Relaxed structures from a DFT study of these cases:
- an O vacancy near the interface of amorphous Al2O3 on amorphous InGa3Zn2O8
- an O vacancy with added H near the interface of amorphous Al2O3 on amorphous InGa3Zn2O8

They can include metastable forms and reference structures, such as a clean host or a free molecule. Learned potentials proposed many of the starting structures, and made any amorphous part.

A periodic cell (Al52Ga30HIn10O157Zn20, charge +1), relaxed in r2SCAN:
270
Lattice="11 0 0 0 11 0 0 0 25.3497" pbc="T T T"
O 9.731 5.449 0.07
O 7.837 9.526 0.063
O 0.145 10.171 0.184
In 2.483 3.872 0.388
H 1.523 8.192 0.42
O 5.657 7.123 0.634
Zn 3.551 0.708 0.66
Zn 7.513 0.364 0.754
Ga 5.575 5.16 0.976
Ga 3.601 7.253 0.986
O 5.706 3.202 1.173
O 3.725 5.391 1.247
O 1.636 7.813 1.306
In 0.14 6.265 1.475
O 3.01 2.317 1.671
O 8.81 3.504 1.696
Zn 1.285 9.981 1.703
O 3.185 10.115 1.658
O 0.262 1.224 1.762
Zn 10.692 3.072 1.812
O 5.999 0.339 2.115
O 8.683 10.966 2.266
O 0.868 4.521 2.359
O 9.862 7.479 2.542
Ga 5.891 2.072 2.589
O 4.061 7.843 2.712
O 6.104 5.454 2.818
Ga 10.191 0.473 3.093
O 7.262 8.138 3.224
Zn 7.959 4.191 3.264
Ga 5.711 7.266 3.339
Ga 2.748 2.069 3.435
Ga 3.809 9.923 3.37
O 0.328 9.939 3.499
In 7.184 10.182 3.506
O 1.12 6.779 3.848
O 7.189 2.483 3.865
O 4.574 2.584 3.872
Zn 4.748 4.587 3.882
Ga 10.904 8.164 3.9
Zn 8.579 7.004 3.971
O 2.807 0.393 4.064
Ga 1.327 4.865 4.133
O 10.027 1.876 4.31
Zn 2.952 7.165 4.305
O 5.325 9.88 4.421
O 1.737 2.998 4.609
O 3.15 5.227 4.74
O 8.563 5.282 4.661
O 2.892 8.976 4.96
O 8.569 10.745 5.013
Ga 8.309 1.625 5.132
O 5.081 7.276 5.129
Zn 1.543 10.434 5.066
O 9.897 7.967 5.456
Ga 5.423 2.491 5.563
O 5.859 4.286 5.639
Zn 10.696 2.945 5.82
O 0.516 4.748 5.846
Ga 4.527 8.93 5.948
O 6.636 1.237 6.097
Zn 4.754 5.878 6.364
O 8.764 2.869 6.518
In 2.411 3.858 6.589
In 7.72 4.902 6.557
Zn 10.69 6.351 6.602
O 0.505 10.278 6.631
In 9.134 9.614 6.676
O 4.014 2.446 6.77
O 4.493 10.504 7.003
O 7.083 9.215 7.22
Ga 6.287 10.853 7.285
O 1.344 7.076 7.384
O 0.931 2.443 7.453
O 9.2 5.837 7.628
O 6.228 6.113 7.64
Ga 0.862 8.752 7.733
Zn 1.485 0.562 7.766
O 3.631 5.113 7.766
O 4.159 8.109 7.774
O 8.931 0.243 8.13
In 8.051 2.16 8.449
O 10.114 8.767 8.397
Ga 4.468 1.929 8.469
O 6.138 1.137 8.691
Zn 2.872 6.749 8.663
Ga 3.839 9.837 8.693
O 7.118 4.024 8.769
In 6.161 7.889 8.777
O 1.977 9.652 8.829
O 3.148 0.79 8.939
Ga 5.388 4.875 8.889
Ga 0.358 2.744 9.221
Zn 8.836 5.079 9.335
O 9.62 3.21 9.541
O 4.55 3.319 9.677
O 5.428 9.693 9.686
O 0.241 0.915 9.783
O 1.623 3.971 9.797
Ga 9.602 10.942 9.842
Ga 9.488 7.893 9.867
O 4.86 6.328 9.962
O 7.751 7.382 10.004
Zn 1.904 0.104 10.387
Zn 6.309 0.206 10.548
O 10.009 6.246 10.491
O 2.045 6.988 10.537
O 8.199 0.987 10.598
Ga 3.1 3.372 10.803
O 9.842 9.451 10.97
In 0.773 5.433 11.153
O 2.983 9.82 11.275
O 2.482 1.798 11.546
In 9.154 2.558 11.675
Zn 7.915 6.321 11.728
Ga 4.511 6.36 11.761
Ga 2.207 8.299 11.848
O 5.348 1.019 12.036
O 10.993 3.543 11.967
O 3.54 4.701 12.027
O 8.201 4.431 12.119
O 6.136 6.862 12.448
Zn 3.714 0.162 12.477
O 10.336 1.082 12.838
Ga 1.117 1.566 12.817
Ga 9.897 9.084 12.832
O 3.518 7.472 12.918
O 8.557 7.809 12.986
O 0.68 8.329 12.993
O 0.683 5.644 13.282
Ga 6.214 1.84 13.389
O 2.03 0.076 13.483
O 8.058 2.111 13.63
Ga 6.801 8.222 13.553
O 5.994 3.649 13.672
Al 0.082 4.063 13.675
Zn 4.119 4.129 13.742
Al 7.828 4.078 13.816
O 6.613 10.018 13.766
O 1.308 2.866 14.075
Al 0.765 7.061 14.272
O 9.746 10.005 14.425
Ga 9.49 0.917 14.584
O 9.577 4.052 14.595
Al 3.795 7.488 14.735
O 7.52 5.585 14.79
O 4.251 5.7 14.995
O 5.561 1.337 15.1
O 5.792 7.611 15.094
O 3.448 9.273 15.068
Al 2.094 10.469 15.107
O 2.16 6.795 15.268
O 10.401 7.259 15.331
Al 6.532 10.826 15.301
O 3.34 3.429 15.493
Al 5.912 5.796 15.628
Al 8.837 6.465 15.681
Al 1.505 2.512 15.838
O 8.123 0.357 15.905
O 10.588 1.905 15.898
Al 2.628 5.132 15.892
Al 10.009 8.974 15.944
O 2.35 0.959 16.018
O 8.313 8.178 16.03
O 0.764 9.647 15.967
Al 4.859 2.691 16.122
O 0.923 4.275 16.153
Al 9.886 3.561 16.392
O 5.872 4.126 16.476
O 5.825 9.795 16.522
Al 6.674 8.208 16.739
Al 4.162 9.325 16.708
O 8.18 2.861 16.948
O 9.052 5.175 16.928
O 4.182 7.643 17.107
O 6.755 6.375 17.19
Al 7.396 4.412 17.345
Al 8.104 1.198 17.465
O 4.433 1.924 17.611
O 3.012 10.187 17.601
O 2.755 5.303 17.654
Al 1.253 9.626 17.685
O 1.661 2.525 17.823
Al 2.809 1.012 17.879
O 10.258 9.08 17.955
Al 1.245 4.339 18.172
Al 2.951 6.992 18.159
O 1.486 7.969 18.166
O 6.686 0.601 18.335
O 10.391 3.436 18.252
O 0.177 5.719 18.448
O 1.034 0.191 18.532
O 9.503 0.778 18.469
O 7.074 8.56 18.458
Al 0.052 1.781 18.555
Al 9.567 5.061 18.946
Al 7.371 6.832 18.921
Al 10.883 7.397 18.895
Al 5.258 1.53 19.146
O 7.613 4.777 19.078
O 9.117 6.866 19.143
Al 9.596 10.175 19.259
Al 6.59 10.067 19.385
O 3.54 0.914 19.625
O 4.992 9.289 19.729
O 3.243 6.887 19.892
O 5.999 6.43 20.028
O 6.083 2.861 20.072
O 1.79 4.301 20.093
O 0.559 1.792 20.303
O 8.161 10.137 20.275
Al 1.178 0.053 20.394
Al 6.203 4.66 20.451
O 2.372 9.701 20.454
O 10.752 9.964 20.543
O 5.79 0.415 20.604
O 0.525 7.228 20.566
O 9.837 4.747 20.749
Al 4.008 10.482 20.663
Al 3.035 5.392 20.762
Al 5.299 7.884 20.808
Al 2.172 8.013 21.143
O 4.444 4.485 21.248
Al 1.335 3.007 21.269
Al 6.591 1.752 21.456
Al 0.251 5.676 21.504
O 6.665 8.506 21.725
O 8.292 2.18 21.843
Al 8.816 3.894 21.92
O 7.27 4.803 21.926
O 3.89 8.223 21.872
Al 7.913 9.646 21.986
O 2.121 6.097 22.115
O 1.113 0.133 22.244
O 2.739 2.368 22.179
Al 0.059 9.673 22.313
O 0.557 4.016 22.451
O 4.003 10.917 22.5
Al 4.171 3.341 22.6
O 5.688 2.463 22.801
O 1.242 8.438 22.771
O 7.151 0.114 22.885
O 9.422 9.432 22.901
Al 2.517 0.772 23.038
O 10.642 6.275 23.117
O 5.194 6.339 23.165
Al 6.731 5.71 23.366
Al 8.451 1.379 23.48
Al 4.404 7.818 23.472
O 9.24 3.843 23.638
Al 1.58 6.869 23.647
Al 5.446 10.769 23.566
Al 10.945 4.421 24.119
O 7.741 7.013 24.062
O 9.932 0.991 24.174
O 5.44 9.095 24.171
Al 9.483 6.848 24.324
O 4.079 3.538 24.351
O 3.049 7.548 24.546
O 2.065 0.902 24.694
Al 5.685 2.613 24.743
O 6.705 4.61 24.801
O 5.123 0.886 24.873
O 7.51 2.048 24.868
O 1.298 5.53 24.857
Al 6.732 8.205 25.046
Ga 9.699 9.145 25.084
Al 0.327 1.046 25.238
O 0.488 3.056 25.213
Ga 8.368 3.834 25.322

A periodic cell (Al52Ga30HIn10O157Zn20, charge +3), relaxed in r2SCAN:
270
Lattice="11 0 0 0 11 0 0 0 25.3497" pbc="T T T"
Al 0.314 0.491 0.027
O 7.779 9.433 0.257
Ga 8.34 4.136 0.36
O 5.497 7.063 0.381
O 10.923 9.763 0.356
In 2.718 3.694 0.613
Zn 7.381 0.398 0.718
Zn 3.532 0.502 0.71
Ga 5.549 5.225 1.061
Ga 3.38 7.169 1.106
O 5.703 3.242 1.229
O 8.976 5.687 1.152
Ga 9.357 9.305 1.191
O 3.696 5.327 1.338
O 1.578 7.522 1.323
In 0.007 6.241 1.505
Zn 10.927 2.913 1.615
O 8.999 2.997 1.612
O 0.294 1.051 1.747
Zn 1.316 9.396 1.681
O 3.164 9.906 1.664
O 3.075 2.071 1.772
O 6.1 0.375 2.213
O 8.816 10.766 2.236
O 0.878 4.456 2.287
O 9.809 7.891 2.322
Ga 5.939 2.131 2.652
O 6.048 5.644 2.833
O 3.953 7.721 2.8
Zn 8.214 6.446 2.856
O 7.217 8.119 2.982
Ga 10.27 0.446 3.197
Zn 8.736 3.643 3.39
Ga 3.733 9.754 3.402
Ga 5.633 7.437 3.536
O 0.324 9.861 3.542
Ga 2.843 1.954 3.563
In 7.169 10.13 3.568
O 0.76 6.673 3.828
O 7.266 2.451 3.891
O 4.609 2.628 3.91
Zn 4.773 4.684 3.937
Ga 10.632 8.142 4.003
Ga 1.237 4.74 4.095
O 2.899 0.267 4.153
O 9.955 1.942 4.289
O 8.694 5.273 4.328
Zn 2.645 7.087 4.266
O 5.319 9.56 4.333
O 1.721 2.904 4.599
O 3.041 5.221 4.644
O 8.647 10.717 4.947
O 2.847 8.829 5.005
Zn 1.547 10.331 5.098
Ga 8.241 1.541 5.224
O 5.166 7.184 5.3
Ga 5.436 2.487 5.602
O 5.891 4.284 5.628
O 9.935 8.018 5.649
O 0.463 4.678 5.817
O 6.539 1.075 5.988
Zn 10.626 2.901 5.952
Ga 4.467 8.792 6.029
In 7.781 5.023 6.249
O 8.661 2.872 6.514
Zn 4.759 5.798 6.507
In 2.367 3.857 6.574
Zn 10.71 6.34 6.569
In 9.094 9.623 6.729
O 0.499 10.311 6.652
O 4.001 2.46 6.756
O 4.442 10.422 6.966
O 7.061 9.197 7.206
O 1.305 7.092 7.391
Ga 6.214 10.811 7.353
O 0.918 2.435 7.457
O 9.188 5.734 7.507
O 6.304 5.984 7.705
Ga 0.814 8.765 7.746
Zn 1.497 0.559 7.77
O 3.519 5.104 7.757
O 4.157 8.051 7.848
O 8.899 0.299 8.089
Ga 4.43 1.966 8.469
In 8.046 2.222 8.523
O 10.095 8.877 8.487
O 6.121 1.206 8.63
Zn 2.814 6.71 8.672
Ga 3.817 9.817 8.713
In 6.169 7.853 8.774
O 1.965 9.629 8.841
O 3.151 0.777 8.918
Ga 5.551 4.847 9.064
Ga 0.391 2.745 9.243
O 7.187 4.002 9.204
Zn 8.831 5.121 9.28
O 9.672 3.234 9.532
O 5.488 9.759 9.581
O 4.534 3.341 9.672
O 0.251 0.907 9.766
O 1.633 3.995 9.794
Ga 9.609 10.943 9.795
Ga 9.487 7.943 9.935
O 4.9 6.325 9.987
O 7.756 7.401 10.014
Zn 1.901 0.105 10.384
O 10.032 6.263 10.408
Zn 6.322 0.254 10.53
O 2.051 6.996 10.537
O 8.212 1.015 10.562
Ga 3.098 3.413 10.81
O 9.822 9.5 11.006
In 0.76 5.451 11.141
O 3.027 9.838 11.244
O 2.483 1.822 11.518
In 9.152 2.604 11.651
Zn 7.9 6.332 11.73
Ga 4.517 6.38 11.775
Ga 2.207 8.332 11.818
O 5.365 1.057 12.019
O 0.015 3.557 11.966
O 3.547 4.729 12.037
O 8.255 4.482 12.15
Zn 3.721 0.213 12.443
O 6.138 6.891 12.466
O 10.336 1.122 12.83
Ga 1.113 1.617 12.789
Ga 9.902 9.123 12.848
O 3.52 7.516 12.891
O 8.571 7.83 12.999
O 0.694 8.373 12.982
O 0.676 5.684 13.272
Ga 6.219 1.883 13.378
O 2.043 0.126 13.457
Ga 6.812 8.264 13.543
O 8.063 2.15 13.625
O 6.003 3.692 13.655
Al 0.094 4.098 13.667
Zn 4.125 4.144 13.745
Al 7.836 4.11 13.819
O 6.621 10.056 13.756
O 1.33 2.904 14.064
Al 0.779 7.101 14.26
O 9.761 10.047 14.434
Ga 9.498 0.957 14.566
O 9.59 4.088 14.597
Al 3.794 7.531 14.679
O 7.525 5.619 14.796
O 4.251 5.747 14.979
O 5.563 1.383 15.098
O 5.777 7.658 15.092
O 3.447 9.302 15.072
Al 2.11 10.523 15.075
O 2.176 6.851 15.261
O 10.421 7.308 15.331
Al 6.536 10.871 15.286
O 3.353 3.469 15.504
Al 5.91 5.844 15.607
Al 8.85 6.518 15.647
Al 1.552 2.558 15.815
O 8.126 0.405 15.89
O 10.611 1.942 15.893
Al 2.665 5.196 15.891
Al 10.025 9.02 15.937
O 2.389 0.994 16.027
O 8.316 8.217 16.027
O 0.797 9.698 15.959
Al 4.87 2.73 16.131
O 0.966 4.335 16.128
Al 9.86 3.574 16.356
O 5.863 4.178 16.454
O 5.831 9.845 16.511
Al 6.665 8.248 16.716
Al 4.174 9.352 16.692
O 8.168 2.92 16.928
O 9.055 5.23 16.915
O 6.744 6.418 17.185
O 4.229 7.708 17.222
Al 7.377 4.478 17.311
Al 8.092 1.254 17.438
O 3.095 10.248 17.647
O 4.463 2.025 17.664
O 2.75 5.352 17.672
Al 1.333 9.683 17.651
O 1.692 2.583 17.826
Al 2.861 1.078 17.89
O 10.262 9.119 17.924
Al 1.194 4.403 18.043
O 10.425 3.494 18.169
Al 2.98 7.024 18.226
O 1.529 8.037 18.173
O 6.672 0.666 18.317
O 9.517 0.845 18.42
O 0.179 5.801 18.432
O 7.022 8.615 18.444
O 1.058 0.225 18.513
Al 0.075 1.828 18.487
Al 9.539 5.133 18.819
Al 10.883 7.494 18.837
Al 7.337 6.889 18.905
O 7.605 4.832 19.043
O 9.101 6.944 19.133
Al 5.304 1.64 19.203
Al 9.615 10.246 19.188
Al 6.562 10.121 19.331
O 3.554 0.977 19.666
O 3.177 6.88 19.989
O 6.051 6.44 20.109
O 6.186 2.914 20.195
O 5.201 9.245 20.172
O 8.148 10.271 20.185
O 0.552 1.814 20.263
O 1.635 4.431 20.256
Al 1.199 0.092 20.36
Al 6.347 4.685 20.495
O 9.844 4.741 20.543
O 0.552 7.345 20.518
O 2.431 9.766 20.489
O 10.745 10.015 20.502
O 5.797 0.522 20.593
Al 4.073 10.562 20.722
Al 2.997 5.412 20.902
Al 2.211 8.095 21.122
Al 0.264 5.695 21.184
Al 5.445 7.739 21.183
Al 1.227 3.013 21.287
O 4.397 4.485 21.355
Al 6.692 1.751 21.603
O 7.205 8.281 21.756
Al 7.885 9.928 21.869
Al 9.071 4.033 21.967
O 7.44 4.874 22.006
O 3.827 8.171 22.042
O 8.409 2.327 22.061
O 1.049 0.152 22.231
O 1.899 5.983 22.242
O 2.579 2.437 22.331
Al 0.024 9.69 22.259
O 0.116 3.899 22.378
O 3.951 0 22.538
O 9.883 6.379 22.507
Al 4.138 3.294 22.646
Al 8.614 7.634 22.649
O 9.349 9.259 22.69
O 6.991 0.131 22.772
O 5.439 6.561 22.834
O 1.152 8.444 22.784
O 5.679 2.473 22.869
Al 2.421 0.758 23.093
H 10.264 6.34 23.427
Al 6.775 5.68 23.452
Al 4.424 7.745 23.632
Al 5.396 10.821 23.58
Al 1.568 6.997 23.706
Al 8.792 1.965 23.788
O 9.276 3.832 24.024
Al 0.05 4.222 24.098
O 7.762 7.065 24.079
O 5.484 9.112 24.115
O 10.083 1.005 24.283
O 4.112 3.55 24.398
O 0.386 5.927 24.546
O 3.063 7.263 24.573
O 1.993 0.577 24.761
Al 5.718 2.612 24.791
O 7.469 2 24.929
O 6.686 4.624 24.867
O 5.105 0.869 24.955
Al 6.707 8.178 25.078
O 0.876 3.227 25.197

A periodic cell (Al52Ga30HIn10O157Zn20, charge +3), relaxed in r2SCAN:
270
Lattice="11 0 0 0 11 0 0 0 25.3497" pbc="T T T"
O 7.705 9.441 0.243
Ga 8.304 4.157 0.373
O 5.416 7.077 0.397
O 10.868 9.835 0.362
In 2.574 3.728 0.595
Zn 7.24 0.388 0.651
Zn 3.537 0.548 0.689
Ga 5.464 5.219 1.039
Ga 3.324 7.185 1.054
O 5.647 3.241 1.225
O 9.009 5.681 1.181
O 1.522 7.66 1.216
Ga 9.24 9.303 1.219
O 3.608 5.335 1.337
In 0.047 6.251 1.467
O 3.012 2.102 1.746
O 8.88 3.021 1.68
O 3.165 9.966 1.66
O 0.249 1.06 1.794
Zn 1.317 9.519 1.753
Zn 10.782 2.929 1.892
O 6.066 0.38 2.229
O 8.784 10.767 2.234
O 0.894 4.44 2.262
O 9.803 7.912 2.3
Ga 5.913 2.14 2.641
O 6.011 5.643 2.802
Zn 8.217 6.493 2.831
O 3.91 7.744 2.765
O 7.185 8.144 2.946
Ga 10.214 0.421 3.242
Zn 8.562 3.75 3.41
Ga 3.73 9.778 3.392
Ga 2.821 1.967 3.54
Ga 5.601 7.432 3.481
O 0.318 9.862 3.536
In 7.145 10.151 3.583
O 0.781 6.677 3.74
O 7.208 2.458 3.925
O 4.583 2.631 3.902
Zn 4.768 4.678 3.934
Ga 10.642 8.13 3.984
O 2.877 0.282 4.142
Ga 1.255 4.755 4.082
O 9.947 1.972 4.271
Zn 2.663 7.1 4.263
O 5.304 9.577 4.332
O 8.636 5.352 4.354
O 1.706 2.919 4.586
O 3.04 5.233 4.644
O 8.684 10.739 4.914
O 2.836 8.846 4.997
Zn 1.548 10.35 5.11
Ga 8.246 1.562 5.227
O 5.133 7.193 5.255
Ga 5.45 2.481 5.582
O 5.884 4.288 5.623
O 9.952 8.02 5.629
O 0.465 4.707 5.796
Zn 10.622 2.933 5.938
O 6.552 1.062 5.986
Ga 4.465 8.805 6.017
In 7.756 5.055 6.287
O 8.663 2.892 6.508
Zn 4.746 5.817 6.478
In 2.371 3.859 6.569
Zn 10.71 6.349 6.585
O 0.481 10.317 6.645
O 4.009 2.466 6.738
In 9.11 9.632 6.716
O 4.448 10.433 6.956
O 7.075 9.2 7.177
O 0.912 2.455 7.447
O 1.324 7.098 7.369
Ga 6.221 10.808 7.369
O 9.195 5.744 7.521
O 6.287 6.017 7.679
Ga 0.819 8.766 7.737
Zn 1.469 0.568 7.783
O 3.534 5.109 7.75
O 4.159 8.063 7.836
O 8.902 0.302 8.084
Ga 4.433 1.974 8.453
In 8.052 2.233 8.52
O 10.098 8.858 8.465
O 6.128 1.223 8.623
Zn 2.823 6.718 8.671
Ga 3.816 9.831 8.701
In 6.175 7.865 8.767
O 1.962 9.647 8.822
O 3.154 0.786 8.905
Ga 5.527 4.86 9.033
O 7.178 4.027 9.14
Ga 0.392 2.763 9.24
Zn 8.827 5.132 9.296
O 9.671 3.245 9.533
O 5.511 9.785 9.539
O 0.262 0.914 9.741
O 4.535 3.347 9.66
O 1.641 4.005 9.787
Ga 9.615 10.958 9.793
Ga 9.491 7.948 9.928
O 4.899 6.337 9.975
O 7.761 7.398 10
Zn 1.918 0.118 10.384
O 10.035 6.272 10.416
Zn 6.332 0.272 10.522
O 2.048 7.004 10.521
O 8.221 1.03 10.553
Ga 3.104 3.414 10.806
O 9.833 9.508 10.99
In 0.766 5.458 11.144
O 3.054 9.831 11.211
O 2.492 1.819 11.505
In 9.171 2.606 11.661
Zn 7.919 6.335 11.733
Ga 4.537 6.374 11.771
Ga 2.224 8.332 11.808
O 5.379 1.063 12.013
O 0.032 3.561 11.963
O 3.568 4.725 12.031
O 8.264 4.481 12.145
Zn 3.747 0.198 12.431
O 6.155 6.893 12.458
O 10.355 1.116 12.819
Ga 1.133 1.604 12.79
Ga 9.917 9.128 12.837
O 3.532 7.507 12.88
O 8.583 7.839 12.979
O 0.707 8.371 12.969
O 0.698 5.681 13.269
O 2.063 0.099 13.426
Ga 6.236 1.884 13.378
Ga 6.828 8.26 13.549
O 8.082 2.147 13.616
O 6.025 3.692 13.655
Al 0.122 4.093 13.672
Zn 4.145 4.142 13.744
O 6.623 10.053 13.748
Al 7.86 4.109 13.822
O 1.354 2.891 14.057
Al 0.793 7.102 14.255
O 9.768 10.049 14.421
Ga 9.514 0.961 14.567
O 9.613 4.081 14.589
Al 3.81 7.51 14.673
O 7.548 5.616 14.801
O 4.27 5.736 14.977
O 5.579 1.381 15.092
O 5.797 7.648 15.092
O 3.468 9.283 15.054
Al 2.134 10.507 15.05
O 2.19 6.835 15.253
O 10.432 7.309 15.32
Al 6.549 10.867 15.279
O 3.37 3.459 15.493
Al 5.928 5.835 15.618
Al 8.867 6.515 15.658
Al 1.568 2.538 15.817
O 8.135 0.407 15.879
O 10.633 1.928 15.884
Al 2.654 5.17 15.884
Al 10.036 9.022 15.923
O 0.814 9.69 15.927
O 2.42 0.973 15.995
O 8.329 8.218 16.016
Al 4.89 2.732 16.128
O 0.962 4.311 16.128
Al 9.931 3.591 16.359
O 5.896 4.173 16.463
O 5.851 9.838 16.506
Al 6.686 8.244 16.724
Al 4.196 9.337 16.675
O 8.211 2.921 16.924
O 9.102 5.231 16.92
O 6.782 6.414 17.191
O 4.255 7.695 17.213
Al 7.421 4.471 17.317
Al 8.105 1.256 17.428
O 2.786 5.323 17.649
Al 1.357 9.677 17.617
O 3.117 10.232 17.627
O 4.479 2.017 17.651
O 1.706 2.539 17.787
Al 2.882 1.058 17.871
O 10.268 9.113 17.892
O 1.545 8.026 18.115
O 10.457 3.48 18.185
Al 1.272 4.356 18.158
Al 2.985 6.998 18.184
O 6.691 0.665 18.324
O 9.525 0.821 18.397
O 1.077 0.199 18.488
Al 0.086 1.798 18.47
O 0.248 5.793 18.475
O 7.047 8.617 18.451
Al 9.603 5.111 18.83
Al 10.905 7.501 18.779
Al 7.376 6.886 18.912
O 7.656 4.823 19.054
O 9.146 6.931 19.116
Al 5.31 1.642 19.198
Al 9.606 10.228 19.172
Al 6.587 10.125 19.357
O 3.577 0.951 19.642
O 3.108 6.829 19.946
O 1.775 4.214 20.079
O 6.082 6.438 20.11
O 0.533 1.762 20.242
O 6.16 2.934 20.197
O 5.25 9.235 20.228
O 8.162 10.252 20.212
Al 1.198 0.069 20.339
Al 6.395 4.69 20.497
O 0.518 7.514 20.5
O 2.451 9.751 20.469
O 10.738 10.019 20.474
O 5.809 0.535 20.596
O 9.932 4.75 20.562
Al 4.094 10.556 20.71
Al 2.919 5.332 20.824
Al 2.253 8.073 21.054
Al 1.177 3.001 21.245
Al 5.518 7.718 21.229
Al 0.028 6.001 21.279
O 4.348 4.521 21.407
Al 6.681 1.776 21.608
O 7.269 8.239 21.816
Al 7.924 9.89 21.903
Al 9.131 4.077 22.012
O 7.452 4.867 22.014
O 3.813 8.104 22.002
O 8.376 2.361 22.067
O 1.74 5.906 22.124
O 1.063 0.077 22.217
Al 0.045 9.609 22.195
O 2.548 2.415 22.307
O 0.034 3.66 22.438
O 3.952 10.982 22.521
Al 4.086 3.296 22.645
O 9.87 6.324 22.567
O 9.392 9.245 22.741
O 7 0.108 22.782
O 5.47 6.578 22.847
Al 8.7 7.579 22.757
O 5.632 2.468 22.876
O 1.102 8.375 22.891
Al 2.419 0.741 23.048
Al 6.798 5.68 23.453
Al 4.374 7.712 23.605
Al 5.393 10.804 23.556
Al 1.507 6.832 23.675
Al 8.739 1.97 23.78
O 9.225 3.825 24.083
Al 0.009 4.089 24.124
O 5.421 9.095 24.098
O 7.743 7.059 24.154
O 10.022 1.004 24.294
O 4.026 3.516 24.414
O 3.028 7.149 24.51
O 2.009 0.603 24.732
O 0.671 5.622 24.712
Al 5.673 2.619 24.784
O 7.424 2.02 24.935
O 6.638 4.639 24.881
O 5.13 0.837 24.959
H 0.134 9.293 24.954
Al 6.638 8.166 25.063
Al 0.392 1.034 25.339
O 0.713 2.942 25.254
